Relaxed structures: I4/mmm SrO2(001) on P21/c TaON(100)

2 cells of SrO2(001) on 1 of TaON(100), with [1-10] along [010]; the film is strained by +3.6% and +0.7% in the plane and −0.9% along its normal. The learned potential PET-MAD placed the film on the substrate, for up to three pairs of terminations. DFT then relaxed up to 6 Å on each side of the interface, with the rest of the substrate held and the rest of the film rigid, and the same atoms of each slab alone.

The interface (16 N, 40 O, 12 Sr and 16 Ta atoms), relaxed in r2SCAN+rVV10:
84
Lattice="5.0313 0 0 0 5.1739 0 0 0 51.2" pbc="T T F"
O 1.169 0.209 6.695
O 1.349 2.797 6.694
Ta 2.157 1.401 7.837
Ta 0.357 3.987 7.84
N 3.767 0.172 8.428
N 3.779 2.757 8.43
N 1.295 0.059 9.182
N 1.22 2.645 9.183
Ta 4.754 1.399 9.797
Ta 2.793 3.986 9.795
O 3.395 2.288 10.923
O 4.152 4.875 10.922
O 0.858 1.373 11.575
O 1.659 3.96 11.574
Ta 2.291 2.242 12.679
Ta 0.225 4.829 12.679
N 3.742 0.995 13.41
N 3.805 3.582 13.41
N 1.29 0.886 13.97
N 1.226 3.473 13.97
Ta 4.807 2.226 14.701
Ta 2.74 4.813 14.701
O 4.168 0.496 15.825
O 3.379 3.083 15.825
O 0.864 2.208 16.443
O 1.652 4.795 16.443
Ta 0.225 0.478 17.567
Ta 2.291 3.065 17.567
N 3.742 1.818 18.298
N 3.805 4.405 18.298
N 1.29 1.709 18.858
N 1.226 4.296 18.858
Ta 2.74 0.463 19.589
Ta 4.807 3.049 19.589
O 4.173 1.319 20.703
O 3.373 3.905 20.703
O 1.643 0.434 21.34
O 0.872 3.021 21.34
Ta 0.237 1.297 22.457
Ta 2.278 3.884 22.457
N 3.806 0.052 23.121
N 3.741 2.639 23.121
N 1.283 2.536 23.796
N 1.232 5.123 23.796
Ta 2.791 1.305 24.447
Ta 4.755 3.892 24.448
O 4.052 2.347 25.552
O 3.494 4.934 25.552
O 1.846 1.539 26.383
O 0.669 4.126 26.382
Sr 4.881 0.999 27.341
Sr 2.666 3.586 27.341
O 2.38 1.067 27.703
O 0.136 3.654 27.702
O 4.967 1.29 29.796
O 2.576 3.876 29.795
Sr 2.48 1.196 30.491
Sr 0.032 3.782 30.494
O 5.031 1.094 31.26
O 2.515 3.681 31.26
O 2.515 1.094 33.054
O 5.031 3.681 33.054
Sr 0 1.095 33.803
Sr 2.515 3.682 33.803
O 2.515 1.094 34.551
O 5.031 3.681 34.551
O 5.031 1.094 36.345
O 2.515 3.681 36.345
Sr 2.515 1.095 37.094
Sr 0 3.682 37.094
O 5.031 1.094 37.842
O 2.515 3.681 37.842
O 2.515 1.094 39.636
O 5.031 3.681 39.636
Sr 5.021 1.095 40.377
Sr 2.506 3.682 40.377
O 2.502 1.095 41.125
O 5.018 3.682 41.125
O 5.027 1.094 42.928
O 2.511 3.681 42.928
Sr 2.509 1.086 43.639
Sr 5.024 3.673 43.639
O 5.023 1.08 44.435
O 2.507 3.667 44.435

The strained slab of I4/mmm SrO2(001) alone (24 O and 12 Sr atoms), relaxed in r2SCAN+rVV10:
36
Lattice="5.0313 0 0 0 5.1739 0 0 0 32" pbc="T T F"
O 2.508 1.194 7.038
O 5.024 3.78 7.038
Sr 5.024 1.207 7.838
Sr 2.509 3.794 7.838
O 2.508 1.238 8.537
O 5.024 3.825 8.537
O 5.021 1.336 10.34
O 2.506 3.923 10.339
Sr 2.509 1.21 11.067
Sr 5.024 3.797 11.067
O 5.027 1.109 11.806
O 2.511 3.696 11.806
O 2.511 1.109 13.6
O 5.027 3.696 13.6
Sr 5.027 1.11 14.348
Sr 2.511 3.697 14.348
O 2.511 1.109 15.097
O 5.027 3.696 15.097
O 5.027 1.109 16.891
O 2.511 3.696 16.891
Sr 2.511 1.11 17.639
Sr 5.027 3.697 17.639
O 5.027 1.109 18.387
O 2.511 3.696 18.387
O 2.511 1.109 20.182
O 5.027 3.696 20.182
Sr 5.017 1.109 20.923
Sr 2.502 3.696 20.923
O 2.498 1.11 21.671
O 5.014 3.697 21.671
O 5.023 1.109 23.473
O 2.507 3.696 23.473
Sr 2.505 1.101 24.185
Sr 5.021 3.688 24.185
O 5.019 1.095 24.98
O 2.503 3.682 24.98
